Relaxed structures: Au(001) on LiTaO3(10−10) (lithium niobate structure)

The metal film is strained to fit the substrate, and the learned potential PET-MAD placed it. DFT then relaxed the substrate's upper half and the film's two nearest planes, with the rest of the film rigid.

The substrate's slab alone (24 Li, 72 O and 24 Ta atoms), relaxed in r2SCAN+rVV10:
120
Lattice="3.5646 -9.5902 0 14.683 0 0 0 0 28.3769" pbc="T T F"
O 10.102 -6.69 5.5
O 2.178 -5.12 5.5
O 8.32 -1.895 5.5
O 0.395 -0.324 5.5
Li 5.506 -8.912 6.149
Li 11.928 -6.438 6.149
Li 3.724 -4.116 6.149
Li 10.146 -1.643 6.149
O 13.176 -7.818 6.429
O 5.548 -7.052 6.429
O 11.393 -3.023 6.429
O 3.766 -2.257 6.429
O 8.821 -9.424 6.499
O 15.887 -8.68 6.499
O 7.039 -4.629 6.499
O 14.104 -3.885 6.499
Ta 9.339 -7.655 6.781
Ta 15.652 -4.887 6.781
Ta 7.557 -2.86 6.781
Ta 13.87 -0.091 6.781
Ta 14.287 -8.269 7.727
Ta 6.096 -5.986 7.727
Ta 12.504 -3.474 7.727
Ta 4.314 -1.19 7.727
O 8.057 -6.739 7.792
O 15.279 -6.417 7.793
O 6.275 -1.944 7.792
O 13.497 -1.622 7.793
O 6.396 -9.566 8
O 3.728 -8.656 8.012
O 10.749 -7.793 8.011
O 12.175 -5.362 7.999
O 4.613 -4.77 8
O 1.946 -3.861 8.012
O 8.966 -2.998 8.011
O 10.392 -0.567 7.999
Li 17.067 -7.229 8.211
Li 8.882 -4.957 8.21
Li 15.285 -2.433 8.211
Li 7.1 -0.162 8.21
O 13.237 -7.623 9.244
O 5.724 -7.16 9.244
O 11.455 -2.828 9.244
O 3.942 -2.365 9.244
O 9.11 -9.564 9.415
O 16.013 -8.386 9.415
O 7.327 -4.769 9.415
O 14.231 -3.591 9.415
Ta 5.035 -9.044 9.463
Li 7.83 -8.005 9.463
Ta 11.486 -6.646 9.463
Li 14.281 -5.607 9.463
Ta 3.253 -4.249 9.463
Li 6.048 -3.21 9.463
Ta 9.703 -1.851 9.463
Li 12.498 -0.812 9.463
O 2.936 -6.122 9.662
O 10.022 -5.434 9.662
O 1.154 -1.327 9.662
O 8.24 -0.639 9.662
Li 4.823 -6.36 10.644
Li 13.079 -8.8 10.697
O 3.752 -8.383 10.747
Li 11.313 -4.026 10.665
O 1.974 -3.594 10.746
O 9.159 -3.183 10.742
Li 3.049 -1.548 10.653
O 6.488 -9.188 10.814
O 10.931 -7.977 10.759
O 12.473 -5.601 10.833
O 4.699 -4.414 10.825
O 10.696 -0.781 10.819
Ta 16.636 -7.461 10.882
Ta 8.394 -5.028 10.886
Ta 14.863 -2.679 10.886
Ta 6.621 -0.313 10.884
O 13.343 -1.491 11.03
O 8.103 -6.945 11.093
O 15.081 -6.328 11.081
O 6.221 -2.171 11.054
Li 9.875 -7.284 12.207
O 9.05 -9.211 12.327
O 16.193 -8.689 12.346
O 2.815 -6.154 12.332
O 9.937 -5.412 12.303
O 14.405 -3.9 12.339
O 1.06 -1.36 12.319
O 5.585 -7.166 12.391
O 7.254 -4.427 12.357
O 11.368 -2.909 12.416
O 3.8 -2.383 12.422
O 8.099 -0.675 12.367
Ta 7.319 -8.183 12.53
Ta 13.788 -5.825 12.535
Ta 5.539 -3.39 12.511
Ta 12.056 -1.022 12.477
O 13.025 -7.66 12.597
Li 18.076 -9.457 13.169
Li 16.266 -4.663 13.182
Li 8.135 -2.629 13.325
Ta 4.243 -6.453 13.441
Ta 10.806 -4.308 13.477
Ta 2.453 -1.665 13.461
Ta 12.617 -9.221 13.551
O 13.332 -1.353 13.735
O 8.008 -7.063 13.761
O 15.086 -6.131 13.773
O 6.26 -2.29 13.767
O 10.657 -0.567 13.842
O 6.589 -9.491 13.869
O 12.409 -5.209 13.898
O 4.807 -4.695 13.863
Li 16.246 -7.592 14.063
Li 8.027 -5.235 14.092
Li 14.432 -2.842 14.083
Li 6.301 -0.419 14.135
O 3.511 -7.746 14.484
O 9.382 -3.817 14.502
O 1.699 -2.957 14.494
O 11.415 -9.046 14.856

The substrate's slab alone (24 Li, 72 O and 24 Ta atoms), relaxed in r2SCAN+rVV10:
120
Lattice="3.5646 -9.5902 0 14.683 0 0 0 0 28.3769" pbc="T T F"
O 10.102 -6.69 5.5
O 2.178 -5.12 5.5
O 8.32 -1.895 5.5
O 0.395 -0.324 5.5
Li 5.506 -8.912 6.149
Li 11.928 -6.438 6.149
Li 3.724 -4.116 6.149
Li 10.146 -1.643 6.149
O 13.176 -7.818 6.429
O 5.548 -7.052 6.429
O 11.393 -3.023 6.429
O 3.766 -2.257 6.429
O 8.821 -9.424 6.499
O 15.887 -8.68 6.499
O 7.039 -4.629 6.499
O 14.104 -3.885 6.499
Ta 9.339 -7.655 6.781
Ta 15.652 -4.887 6.781
Ta 7.557 -2.86 6.781
Ta 13.87 -0.091 6.781
Ta 14.287 -8.269 7.727
Ta 6.096 -5.986 7.727
Ta 12.504 -3.474 7.727
Ta 4.314 -1.19 7.727
O 8.057 -6.739 7.792
O 15.279 -6.417 7.793
O 6.275 -1.944 7.792
O 13.497 -1.622 7.793
O 6.396 -9.566 8
O 3.728 -8.656 8.012
O 10.749 -7.793 8.011
O 12.175 -5.362 7.999
O 4.613 -4.77 8
O 1.946 -3.861 8.012
O 8.966 -2.998 8.011
O 10.392 -0.567 7.999
Li 17.067 -7.229 8.211
Li 8.882 -4.957 8.21
Li 15.285 -2.433 8.211
Li 7.1 -0.162 8.21
O 13.237 -7.623 9.244
O 5.724 -7.16 9.244
O 11.455 -2.828 9.244
O 3.942 -2.365 9.244
O 9.11 -9.564 9.415
O 16.013 -8.386 9.415
O 7.327 -4.769 9.415
O 14.231 -3.591 9.415
Ta 5.035 -9.044 9.463
Li 7.83 -8.005 9.463
Ta 11.486 -6.646 9.463
Li 14.281 -5.607 9.463
Ta 3.253 -4.249 9.463
Li 6.048 -3.21 9.463
Ta 9.703 -1.851 9.463
Li 12.498 -0.812 9.463
O 2.936 -6.122 9.662
O 10.022 -5.434 9.662
O 1.154 -1.327 9.662
O 8.24 -0.639 9.662
Li 13.055 -8.829 10.702
Li 4.791 -6.365 10.706
Li 11.273 -4.034 10.703
Li 3.009 -1.57 10.706
O 6.47 -9.187 10.825
O 3.739 -8.427 10.765
O 10.908 -7.96 10.765
O 12.479 -5.601 10.826
O 4.688 -4.391 10.825
O 1.956 -3.632 10.765
O 9.125 -3.164 10.765
O 10.697 -0.806 10.826
Ta 16.618 -7.467 10.891
Ta 8.385 -5.07 10.891
Ta 14.835 -2.672 10.891
Ta 6.603 -0.275 10.891
O 8.07 -6.96 11.079
O 15.147 -6.24 11.079
O 6.288 -2.165 11.079
O 13.364 -1.445 11.079
O 9.041 -9.216 12.329
O 16.185 -8.693 12.33
Li 9.869 -7.28 12.291
O 2.897 -6.214 12.306
O 9.93 -5.394 12.304
Li 16.301 -4.824 12.294
O 7.259 -4.421 12.329
O 14.402 -3.897 12.33
Li 8.087 -2.485 12.291
O 1.114 -1.419 12.306
O 8.148 -0.599 12.304
Li 14.518 -0.029 12.294
Ta 7.307 -8.165 12.561
O 13.031 -7.665 12.55
O 5.531 -7.283 12.56
Ta 13.781 -5.828 12.56
Ta 5.524 -3.37 12.561
O 11.248 -2.87 12.55
O 3.749 -2.487 12.559
Ta 11.999 -1.033 12.56
Ta 12.6 -9.177 13.561
Ta 4.227 -6.404 13.566
Ta 10.818 -4.382 13.561
Ta 2.445 -1.608 13.566
O 8.062 -7.028 13.729
O 15.098 -6.187 13.729
O 6.279 -2.233 13.729
O 13.316 -1.392 13.729
O 6.686 -9.475 13.915
O 12.449 -5.258 13.916
O 4.903 -4.68 13.915
O 10.667 -0.463 13.916
Li 16.277 -7.592 14.191
Li 8.041 -5.191 14.187
Li 14.495 -2.797 14.191
Li 6.259 -0.396 14.187
O 11.34 -8.928 14.798
O 3.428 -7.401 14.807
O 9.558 -4.133 14.798
O 1.646 -2.606 14.807

The strained film alone (68 Au atoms), relaxed in r2SCAN+rVV10:
68
Lattice="3.5646 -9.5902 0 14.683 0 0 0 0 28.3769" pbc="T T F"
Au 3.972 -9.543 16.94
Au 8.081 -8.979 16.94
Au 12.19 -8.415 16.94
Au 16.299 -7.851 16.94
Au 5.724 -7.287 16.94
Au 9.833 -6.723 16.94
Au 13.942 -6.159 16.94
Au 3.368 -5.594 16.94
Au 7.477 -5.03 16.94
Au 11.586 -4.466 16.94
Au 15.695 -3.902 16.94
Au 5.12 -3.338 16.94
Au 9.229 -2.774 16.94
Au 13.338 -2.21 16.94
Au 2.764 -1.646 16.94
Au 6.873 -1.081 16.94
Au 10.982 -0.517 16.94
Au 6.027 -9.259 18.99
Au 10.136 -8.695 18.99
Au 14.245 -8.131 18.99
Au 3.671 -7.567 18.99
Au 7.78 -7.002 18.99
Au 11.889 -6.438 18.99
Au 15.997 -5.874 18.99
Au 5.423 -5.31 18.99
Au 9.532 -4.746 18.99
Au 13.641 -4.182 18.99
Au 3.067 -3.618 18.99
Au 7.176 -3.054 18.99
Au 11.285 -2.489 18.99
Au 15.393 -1.925 18.99
Au 4.819 -1.361 18.99
Au 8.928 -0.797 18.99
Au 13.037 -0.233 18.99
Au 3.978 -9.534 21.054
Au 8.086 -8.97 21.054
Au 12.195 -8.406 21.054
Au 16.304 -7.842 21.054
Au 5.73 -7.278 21.054
Au 9.839 -6.713 21.054
Au 13.948 -6.149 21.054
Au 3.374 -5.585 21.054
Au 7.482 -5.021 21.054
Au 11.591 -4.457 21.054
Au 15.7 -3.893 21.054
Au 5.126 -3.329 21.054
Au 9.235 -2.765 21.054
Au 13.344 -2.2 21.054
Au 2.769 -1.636 21.054
Au 6.878 -1.072 21.054
Au 10.987 -0.508 21.054
Au 6.032 -9.252 23.104
Au 10.141 -8.688 23.104
Au 14.25 -8.124 23.104
Au 3.675 -7.56 23.104
Au 7.784 -6.996 23.104
Au 11.893 -6.431 23.104
Au 16.002 -5.867 23.104
Au 5.428 -5.303 23.104
Au 9.537 -4.739 23.104
Au 13.646 -4.175 23.104
Au 3.071 -3.611 23.104
Au 7.18 -3.047 23.104
Au 11.289 -2.483 23.104
Au 0.715 -1.918 23.104
Au 4.824 -1.354 23.104
Au 8.933 -0.79 23.104
Au 13.042 -0.226 23.104
